Relaxed structures from a DFT study of the aqueous cleavage of the Si-O bond of Si(CH3)(OH)2-OSiH3 (a cluster model of a low-k organosilicate) by NH2O⁻; 3 further explicit waters

They can include metastable forms and fragments. Learned potentials proposed many of the starting structures.

The reactants' complex (1 C, 16 H, 1 N, 7 O and 2 Si atoms, charge -1, singlet), relaxed in B3LYP-D4 in a continuum of water:
27
pbc="F F F"
C 0.909 -2.116 -1.664
Si 0.206 -0.471 -1.169
O 1.345 0.707 -1.442
O -0.305 -0.403 0.353
O -1.053 -0.178 -2.225
Si -2.148 0.98 -2.607
O 0.493 1.648 1.709
N 1.44 2.264 0.835
O 0.55 -2.206 2.075
O 1.653 -0.112 3.585
O -2.906 -0.234 0.84
H 0.148 -2.909 -1.578
H 1.27 -2.101 -2.705
H 1.757 -2.386 -1.013
H 1.456 1.341 -0.674
H 0.144 0.848 1.183
H -3.499 0.375 -2.685
H -2.16 2.067 -1.594
H -1.814 1.569 -3.93
H 1.15 3.243 0.747
H 2.332 2.276 1.34
H 0.223 -1.554 1.38
H 1.2 -2.757 1.614
H 1.335 -0.923 3.128
H 1.304 0.605 3.013
H -1.925 -0.287 0.642
H -3.106 0.713 0.842

The products' complex (1 C, 16 H, 1 N, 7 O and 2 Si atoms, charge -1, singlet), relaxed in B3LYP-D4 in a continuum of water:
27
pbc="F F F"
C -1.135 -2.858 -1.744
Si -0.313 -1.256 -1.337
O -1.322 -0.008 -1.676
O 0.236 -1.18 0.195
O -0.59 0.559 1.892
Si -1.635 0.2 3.067
O 1.012 -1.24 -2.375
N 1.88 -0.095 -2.3
O 1.716 2.214 -0.649
O -1.029 2.177 -0.16
O 1.851 1.523 2.052
H -2.021 -2.999 -1.105
H -1.462 -2.883 -2.795
H -0.452 -3.706 -1.574
H -1.246 0.838 -1.15
H -0.123 -0.499 0.866
H -2.852 1.068 3.037
H -2.125 -1.212 2.981
H -1.044 0.356 4.433
H 2.811 -0.487 -2.126
H 1.912 0.268 -3.258
H 1.726 1.371 -1.17
H 1.873 1.942 0.286
H -0.942 1.636 0.678
H -0.089 2.357 -0.396
H 2.439 0.783 2.263
H 0.923 1.133 2.065

An intermediate (1 C, 16 H, 1 N, 7 O and 2 Si atoms, charge -1, singlet), relaxed in B3LYP-D4 in a continuum of water:
27
pbc="F F F"
C 1.385 0.71 -1.068
Si 0.681 -0.295 0.357
O -0.45 -1.519 -0.002
O 1.071 0.213 1.916
O 1.96 -1.522 0.385
Si 3.407 -1.577 1.122
O -0.879 0.785 0.427
N -0.716 2.006 1.153
O -3.315 -0.262 1.027
O -2.636 -1.414 -1.688
O -2.031 1.345 -1.919
H 2.477 0.604 -1.154
H 1.144 1.781 -0.985
H 0.944 0.354 -2.016
H 0.005 -2.366 -0.112
H 0.552 1.028 2.104
H 4.154 -0.291 1.017
H 4.236 -2.631 0.476
H 3.308 -1.919 2.569
H -0.475 2.733 0.469
H -1.648 2.248 1.5
H -2.401 0.09 0.875
H -3.476 -0.768 0.212
H -2.564 -0.474 -1.955
H -1.852 -1.519 -1.098
H -1.32 1.511 -2.556
H -1.561 1.149 -1.058

A reactant or product on its own (1 C, 7 H, 1 N, 3 O and 1 Si atoms, singlet), relaxed in B3LYP-D4 in a continuum of water:
13
pbc="F F F"
C 1.539 0.642 0.556
Si -0.227 0.14 0.524
O -0.34 -1.371 1.173
O -1.111 1.251 1.355
O -0.915 0.156 -0.998
N -0.289 -0.773 -1.916
H 1.932 0.614 1.585
H 2.146 -0.037 -0.063
H 1.656 1.666 0.168
H -1.189 -1.838 1.14
H -2.073 1.151 1.419
H -1.049 -1.399 -2.2
H -0.081 -0.203 -2.742
